Relaxed surfaces of AlMn5B4 (Pmmm)

Miller indices refer to the conventional cell with roughly a = 3.0 Å, b = 11.0 Å, c = 2.9 Å. A slab's termination, or an adsorbate's site, needn't be the most stable one. Unless it was free, the lattice is the bulk crystal's, which may come from another functional.

A (010) slab with Al2 beyond the crystal's formula (4 Al, 8 B and 10 Mn atoms), relaxed in r2SCAN:
22
Lattice="2.9741 0 0 0 5.867 0 0 0 25.3429" pbc="T T F"
Al 0 2.921 7.116
Al 0 5.854 7.116
Mn 1.487 1.453 8.721
Mn 1.487 4.387 8.721
B 0 2.931 9.43
B 0 5.864 9.43
B 1.487 0.009 10.38
B 1.487 2.942 10.38
Mn 0 1.491 11.078
Mn 0 4.425 11.078
Mn 1.487 2.861 12.671
Mn 1.487 5.795 12.671
Mn 0 1.491 14.264
Mn 0 4.425 14.264
B 1.487 0.009 14.963
B 1.487 2.942 14.963
B 0 2.931 15.913
B 0 5.864 15.913
Mn 1.487 1.453 16.622
Mn 1.487 4.387 16.622
Al 0 2.921 18.227
Al 0 5.854 18.227

A (010) slab with Al2Mn2 beyond the crystal's formula (6 Al, 16 B and 22 Mn atoms, net moment 8 μB), relaxed in r2SCAN:
44
Lattice="5.9482 0 0 2.9741 5.867 0 0 0 28.5641" pbc="T T F"
Mn 2.899 0.041 8.641
Al 5.874 0.123 8.735
Al 5.874 3.052 8.738
Al 2.899 3.07 8.754
Mn 1.421 1.585 10.332
Mn 4.378 1.585 10.331
Mn 4.391 4.51 10.354
Mn 7.357 4.51 10.354
B 2.9 0.106 11.028
B 5.874 0.104 11.036
B 2.9 3.041 11.049
B 5.874 3.037 11.048
B 1.415 0.092 11.991
B 4.384 0.092 11.99
B 4.386 3.019 11.999
B 7.361 3.019 11.999
Mn 2.9 1.538 12.698
Mn 5.874 1.537 12.695
Mn 2.899 4.478 12.693
Mn 5.874 4.47 12.706
Mn 1.413 0.168 14.282
Mn 4.387 0.168 14.282
Mn 4.387 3.102 14.282
Mn 7.361 3.102 14.282
Mn 2.899 1.537 15.869
Mn 5.874 1.538 15.866
Mn 2.899 4.47 15.858
Mn 5.874 4.478 15.871
B 1.41 0.092 16.574
B 4.389 0.092 16.574
B 4.387 3.019 16.565
B 7.36 3.019 16.565
B 2.9 0.104 17.528
B 5.874 0.106 17.536
B 2.9 3.037 17.516
B 5.874 3.041 17.515
Mn 1.403 1.585 18.233
Mn 4.395 1.585 18.233
Mn 4.383 4.51 18.21
Mn 7.365 4.51 18.21
Al 2.9 0.123 19.83
Al 2.9 3.052 19.826
Al 5.873 3.07 19.81
Mn 5.873 0.041 19.924

A (010) slab with Al5B2Mn5 beyond the crystal's formula (12 Al, 30 B and 40 Mn atoms, net moment 1.4 μB), relaxed in r2SCAN:
82
Lattice="5.9482 0 0 2.9741 5.867 0 0 0 36.4057" pbc="T T F"
Al 2.974 0.053 7.227
Al 5.948 0.057 7.155
Al 2.974 2.885 7.16
Al 5.948 2.857 7.172
Mn 4.45 4.393 8.71
Mn 7.446 4.393 8.71
Mn 1.468 1.475 8.806
Mn 4.48 1.475 8.806
B 2.974 5.86 9.432
B 2.974 2.912 9.457
B 5.948 2.954 9.457
B 4.463 2.932 10.411
B 7.433 2.932 10.411
B 4.437 5.865 10.407
B 7.46 5.865 10.407
Mn 5.948 4.435 11.049
Mn 2.974 1.394 11.063
Mn 5.948 1.439 11.109
Mn 2.974 4.366 11.095
Mn 1.49 0.07 12.667
Mn 4.458 0.07 12.667
Mn 4.467 3.006 12.667
Mn 7.429 3.006 12.667
Mn 2.974 1.443 14.249
Mn 5.948 1.441 14.245
Mn 5.948 4.374 14.248
Mn 2.974 4.375 14.254
B 1.487 2.921 14.953
B 4.461 2.921 14.953
B 4.461 5.856 14.952
B 7.435 5.856 14.952
B 0 0 15.908
B 2.974 0 15.909
B 2.974 2.931 15.912
B 5.948 2.929 15.911
Mn 1.487 1.472 16.594
Mn 4.462 1.472 16.594
Mn 4.463 4.406 16.593
Mn 7.434 4.406 16.593
Al 2.974 0.009 18.203
Al 5.948 0.007 18.203
Al 2.974 2.94 18.203
Al 5.948 2.938 18.203
Mn 1.487 1.472 19.812
Mn 4.462 1.472 19.812
Mn 4.463 4.406 19.813
Mn 7.434 4.406 19.813
B 0 0 20.498
B 2.974 0 20.497
B 2.974 2.931 20.493
B 5.948 2.929 20.495
B 1.487 2.921 21.452
B 4.461 2.921 21.452
B 4.461 5.856 21.454
B 7.435 5.856 21.454
Mn 2.974 1.443 22.157
Mn 5.948 1.441 22.16
Mn 2.974 4.375 22.152
Mn 5.948 4.374 22.157
Mn 1.49 0.07 23.739
Mn 4.458 0.07 23.739
Mn 4.467 3.006 23.739
Mn 7.429 3.006 23.739
Mn 2.974 1.394 25.343
Mn 5.948 1.439 25.297
Mn 2.974 4.366 25.311
Mn 5.948 4.435 25.356
B 4.463 2.932 25.995
B 7.433 2.932 25.995
B 4.437 5.865 25.999
B 7.46 5.865 25.999
B 2.974 2.912 26.949
B 5.948 2.954 26.948
B 2.974 5.86 26.973
Mn 1.468 1.475 27.6
Mn 4.48 1.475 27.6
Mn 4.45 4.393 27.695
Mn 7.446 4.393 27.695
Al 2.974 0.053 29.178
Al 2.974 2.885 29.246
Al 5.948 2.857 29.234
Al 5.948 0.057 29.251

A (010) slab with AlB4Mn3 beyond the crystal's formula (4 Al, 16 B and 18 Mn atoms), relaxed in r2SCAN:
38
Lattice="2.9741 0 0 0 5.867 0 0 0 33.2493" pbc="T T F"
Mn 0 2.121 7.124
Mn 0 5.055 7.124
B 1.487 0.654 7.828
B 1.487 3.588 7.828
B 0 0.655 8.789
B 0 3.588 8.789
Mn 1.487 2.121 9.476
Mn 1.487 5.055 9.476
Al 0 0.653 11.092
Al 0 3.586 11.092
Mn 1.487 2.121 12.704
Mn 1.487 5.055 12.704
B 0 0.66 13.384
B 0 3.594 13.384
B 1.487 0.672 14.343
B 1.487 3.606 14.343
Mn 0 2.149 15.046
Mn 0 5.083 15.046
Mn 1.487 0.589 16.625
Mn 1.487 3.522 16.625
Mn 0 2.149 18.204
Mn 0 5.083 18.204
B 1.487 0.672 18.907
B 1.487 3.606 18.907
B 0 0.66 19.865
B 0 3.594 19.865
Mn 1.487 2.121 20.546
Mn 1.487 5.055 20.546
Al 0 0.653 22.158
Al 0 3.586 22.158
Mn 1.487 2.121 23.773
Mn 1.487 5.055 23.773
B 0 0.655 24.46
B 0 3.588 24.46
B 1.487 0.654 25.422
B 1.487 3.588 25.422
Mn 0 2.121 26.125
Mn 0 5.055 26.125

A (010) slab with Al2 beyond the crystal's formula (6 Al, 16 B and 20 Mn atoms, net moment 0.4 μB), relaxed in r2SCAN:
42
Lattice="2.9741 0 0 0 11.734 0 0 0 25.3429" pbc="T T F"
Al 0 2.805 7.12
Al 0 8.914 7.125
Al 0 11.729 7.173
Mn 1.487 4.353 8.665
Mn 1.487 7.358 8.655
Mn 1.487 1.429 8.787
Mn 1.487 10.281 8.786
B 0 5.862 9.341
B 0 2.904 9.435
B 0 8.833 9.429
B 0 11.732 9.489
B 1.487 5.88 10.292
B 1.487 2.938 10.39
B 1.487 8.815 10.392
B 1.487 0.006 10.453
Mn 0 4.436 11.034
Mn 0 7.349 11.033
Mn 0 1.494 11.13
Mn 0 10.292 11.124
Mn 1.487 5.797 12.618
Mn 1.487 2.864 12.675
Mn 1.487 8.731 12.668
Mn 1.487 11.664 12.725
Mn 0 4.425 14.219
Mn 0 7.361 14.213
Mn 0 1.482 14.31
Mn 0 10.303 14.309
B 1.487 5.873 14.89
B 1.487 2.948 14.951
B 1.487 8.805 14.953
B 1.487 0.013 15.051
B 0 2.966 15.914
B 0 5.865 15.854
B 0 8.771 15.908
B 0 11.729 16.002
Mn 1.487 4.414 16.557
Mn 1.487 7.296 16.556
Mn 1.487 1.491 16.688
Mn 1.487 10.22 16.678
Al 0 3.047 18.218
Al 0 5.862 18.17
Al 0 8.672 18.223

A (010) slab (4 Al, 16 B and 20 Mn atoms, net moment 1.2 μB), relaxed in r2SCAN:
40
Lattice="2.9741 0 0 0 11.734 0 0 0 25.3429" pbc="T T F"
Al 0 8.858 7.143
Al 0 11.692 7.153
Mn 1.487 1.443 8.704
Mn 1.487 4.392 8.686
Mn 1.487 7.339 8.691
Mn 1.487 10.262 8.77
B 0 2.922 9.388
B 0 5.866 9.38
B 0 8.812 9.444
B 0 0.005 9.455
B 1.487 2.937 10.348
B 1.487 5.882 10.347
B 1.487 0.019 10.412
B 1.487 8.806 10.409
Mn 0 4.425 11.049
Mn 0 1.506 11.078
Mn 0 7.354 11.067
Mn 0 10.296 11.114
Mn 1.487 2.861 12.657
Mn 1.487 5.803 12.651
Mn 1.487 8.728 12.686
Mn 1.487 11.67 12.692
Mn 0 4.429 14.229
Mn 0 1.487 14.276
Mn 0 7.373 14.265
Mn 0 10.292 14.294
B 1.487 2.939 14.934
B 1.487 5.886 14.931
B 1.487 0.015 14.996
B 1.487 8.804 14.995
B 0 2.945 15.899
B 0 5.872 15.888
B 0 8.789 15.955
B 0 11.733 15.963
Mn 1.487 4.395 16.573
Mn 1.487 7.309 16.639
Mn 1.487 1.472 16.652
Mn 1.487 10.259 16.657
Al 0 2.991 18.2
Al 0 5.825 18.19
